Relaxed structures: Fm-3m Au(111) on P42/mnm MoO2(100)

14 cells of Au(111) on 8 of MoO2(100), with [11-2] along [02-1]; the film is strained by +3.6% and +0.1% in the plane and −2.5% along its normal. The learned potential PET-MAD placed the film on the substrate, for up to three pairs of terminations. DFT then relaxed up to 6 Å on each side of the interface, with the rest of the substrate held and the rest of the film rigid, and the same atoms of each slab alone.

The interface (Au70Mo40O80), relaxed in r2SCAN+rVV10:
190
Lattice="2.7057 9.8239 0 -10.8228 0 0 0 0 38.4" pbc="T T F"
O -9.476 0.172 7.132
O -6.77 0.172 7.132
O -4.064 0.172 7.132
O -1.359 0.172 7.132
O -6.77 5.083 7.132
O -4.064 5.083 7.132
O -1.359 5.083 7.132
O 1.347 5.083 7.132
Mo -8.121 0.019 8.473
Mo -5.415 0.019 8.473
Mo -2.71 0.019 8.473
Mo -0.004 0.019 8.473
Mo -8.121 4.931 8.473
Mo -5.415 4.931 8.473
Mo -2.71 4.931 8.473
Mo -0.004 4.931 8.473
O -9.471 3.776 9.345
O -6.766 3.776 9.345
O -4.06 3.776 9.345
O -1.354 3.776 9.345
O -6.766 8.688 9.345
O -4.06 8.688 9.345
O -1.354 8.688 9.345
O 1.351 8.688 9.345
O -8.117 1.397 9.716
O -5.411 1.397 9.716
O -2.705 1.397 9.716
O 0.001 1.397 9.716
O -8.117 6.309 9.716
O -5.411 6.309 9.716
O -2.705 6.309 9.716
O 0.001 6.309 9.716
Mo -9.471 2.443 10.889
Mo -6.765 2.443 10.889
Mo -4.059 2.443 10.889
Mo -1.354 2.443 10.889
Mo -6.765 7.355 10.889
Mo -4.059 7.355 10.889
Mo -1.354 7.355 10.889
Mo 1.352 7.355 10.889
O -8.118 3.531 11.892
O -5.412 3.531 11.892
O -2.707 3.531 11.892
O -0.001 3.531 11.892
O -8.118 8.443 11.892
O -5.412 8.443 11.892
O -2.707 8.443 11.892
O -0.001 8.443 11.892
O -9.47 1.068 12.214
O -6.764 1.068 12.214
O -4.058 1.068 12.214
O -1.353 1.068 12.214
O -6.764 5.98 12.214
O -4.058 5.98 12.214
O -1.353 5.98 12.214
O 1.353 5.98 12.214
Mo -8.117 0 13.305
Mo -5.411 0 13.305
Mo -2.706 0 13.305
Mo 0 0 13.305
Mo -8.117 4.912 13.305
Mo -5.411 4.912 13.305
Mo -2.706 4.912 13.305
Mo 0 4.912 13.305
O -6.751 3.821 14.347
O -4.069 3.822 14.349
O -9.482 3.823 14.353
O -1.338 3.82 14.351
O -6.737 8.734 14.362
O -4.084 8.736 14.361
O -1.327 8.739 14.361
O 1.326 8.736 14.358
O -5.412 1.321 14.699
O 0.002 1.318 14.702
O -5.408 6.23 14.716
O -0.002 6.235 14.71
O -8.117 1.419 14.793
O -2.703 1.417 14.793
O -8.116 6.33 14.799
O -2.707 6.332 14.798
Mo -9.604 2.483 15.723
Mo -6.633 2.485 15.72
Mo -4.192 2.482 15.718
Mo -1.218 2.479 15.724
Mo -6.63 7.394 15.738
Mo -4.191 7.397 15.739
Mo -1.223 7.401 15.735
Mo 1.217 7.397 15.733
O -8.124 3.511 16.808
O -2.707 3.503 16.805
O -5.415 3.642 16.848
O -8.115 8.42 16.809
O -2.704 8.428 16.823
O -0.006 3.629 16.868
O -5.405 8.539 16.894
O 0.003 8.54 16.894
O -6.703 1.237 17.347
O -4.082 1.232 17.346
O -9.493 1.233 17.359
O -1.298 1.23 17.359
O -6.782 6.145 17.391
O -4.086 6.148 17.387
O -1.367 6.15 17.363
O 1.325 6.145 17.372
Mo -8.096 0.059 18.138
Mo -2.686 0.055 18.142
Mo -8.139 4.878 18.074
Mo -2.731 4.881 18.055
Mo -0.025 4.935 18.145
Mo -8.094 9.777 18.083
Mo -2.689 9.799 18.096
Mo -5.435 4.914 18.156
O -6.832 4.54 19.466
O -9.482 4.63 19.474
O -4.047 4.563 19.453
O -1.429 4.664 19.465
O -6.754 9.54 19.473
O -4.013 9.643 19.498
O -1.343 9.623 19.497
O 1.415 9.553 19.482
Au -3.75 0.156 21.844
Au -6.623 0.874 21.829
Au -9.475 1.598 21.839
Au -1.522 2.293 21.848
Au -4.395 2.991 21.832
Au -7.257 3.68 21.812
Au -0.191 7.167 21.849
Au -3.11 7.849 21.843
Au -6.042 8.58 21.827
Au 1.854 9.28 21.83
Au 0.667 4.366 21.856
Au -2.268 5.089 21.859
Au -5.2 5.846 21.856
Au -8.1 6.524 21.855
Au -2.062 0.618 24.108
Au -4.944 1.319 24.108
Au -7.816 2.032 24.108
Au 0.107 2.727 24.13
Au -2.796 3.423 24.132
Au -5.684 4.134 24.12
Au -8.558 4.833 24.124
Au -0.638 5.518 24.129
Au -3.549 6.216 24.134
Au -6.464 6.946 24.139
Au 1.448 7.647 24.131
Au -1.465 8.333 24.128
Au -4.374 9.039 24.113
Au -7.282 9.748 24.105
Au -8.305 0.375 26.399
Au -0.382 1.077 26.399
Au -3.281 1.779 26.399
Au -6.179 2.481 26.399
Au -9.078 3.182 26.399
Au -1.155 3.884 26.399
Au -4.053 4.586 26.399
Au -6.952 5.287 26.399
Au 0.971 5.989 26.399
Au -1.928 6.691 26.399
Au -4.827 7.393 26.399
Au -7.726 8.094 26.399
Au 0.198 8.796 26.399
Au -2.701 9.498 26.399
Au -3.744 0.141 28.704
Au -6.643 0.843 28.704
Au -9.542 1.545 28.704
Au -1.618 2.247 28.704
Au -4.517 2.948 28.704
Au -7.416 3.65 28.704
Au 0.508 4.352 28.704
Au -2.391 5.053 28.704
Au -5.29 5.755 28.704
Au -8.189 6.457 28.704
Au -0.265 7.159 28.704
Au -3.164 7.86 28.704
Au -6.063 8.562 28.704
Au 1.861 9.264 28.704
Au -2.083 0.604 31.061
Au -4.982 1.306 31.061
Au -7.881 2.008 31.061
Au 0.043 2.709 31.061
Au -2.856 3.411 31.061
Au -5.755 4.113 31.061
Au -8.654 4.815 31.061
Au -0.73 5.516 31.061
Au -3.629 6.218 31.061
Au -6.528 6.92 31.061
Au 1.396 7.621 31.061
Au -1.503 8.323 31.061
Au -4.402 9.025 31.061
Au -7.301 9.726 31.061

The strained slab of Fm-3m Au(111) alone (Au70), relaxed in r2SCAN+rVV10:
70
Lattice="2.7057 9.8239 0 -10.8228 0 0 0 0 22.4" pbc="T T F"
Au -3.684 0.15 6.619
Au -6.584 0.853 6.619
Au -9.483 1.554 6.619
Au -1.558 2.257 6.619
Au -4.457 2.957 6.619
Au -7.356 3.66 6.619
Au 0.567 4.361 6.619
Au -2.332 5.064 6.619
Au -5.231 5.764 6.619
Au -8.13 6.467 6.619
Au -0.205 7.168 6.619
Au -3.105 7.87 6.619
Au -6.004 8.571 6.619
Au 1.921 9.274 6.619
Au -2.045 0.6 8.919
Au -4.944 1.301 8.919
Au -7.843 2.003 8.919
Au 0.081 2.705 8.919
Au -2.818 3.406 8.919
Au -5.717 4.108 8.919
Au -8.616 4.81 8.919
Au -0.692 5.512 8.919
Au -3.591 6.213 8.919
Au -6.49 6.914 8.919
Au 1.434 7.617 8.919
Au -1.465 8.318 8.919
Au -4.365 9.02 8.919
Au -7.263 9.722 8.919
Au -8.326 0.368 11.199
Au -0.403 1.07 11.199
Au -3.302 1.771 11.199
Au -6.2 2.473 11.199
Au -9.1 3.175 11.199
Au -1.176 3.877 11.199
Au -4.075 4.578 11.199
Au -6.974 5.28 11.199
Au 0.95 5.982 11.199
Au -1.949 6.683 11.199
Au -4.848 7.385 11.199
Au -7.747 8.087 11.199
Au 0.177 8.789 11.199
Au -2.722 9.49 11.199
Au -3.765 0.134 13.504
Au -6.664 0.836 13.504
Au -9.563 1.538 13.504
Au -1.639 2.239 13.504
Au -4.538 2.941 13.504
Au -7.437 3.643 13.504
Au 0.487 4.344 13.504
Au -2.412 5.046 13.504
Au -5.311 5.748 13.504
Au -8.21 6.449 13.504
Au -0.286 7.151 13.504
Au -3.185 7.853 13.504
Au -6.084 8.555 13.504
Au 1.84 9.256 13.504
Au -2.104 0.597 15.861
Au -5.003 1.298 15.861
Au -7.902 2 15.861
Au 0.022 2.702 15.861
Au -2.877 3.404 15.861
Au -5.776 4.105 15.861
Au -8.675 4.807 15.861
Au -0.751 5.509 15.861
Au -3.65 6.21 15.861
Au -6.549 6.912 15.861
Au 1.375 7.614 15.861
Au -1.524 8.316 15.861
Au -4.423 9.017 15.861
Au -7.322 9.719 15.861
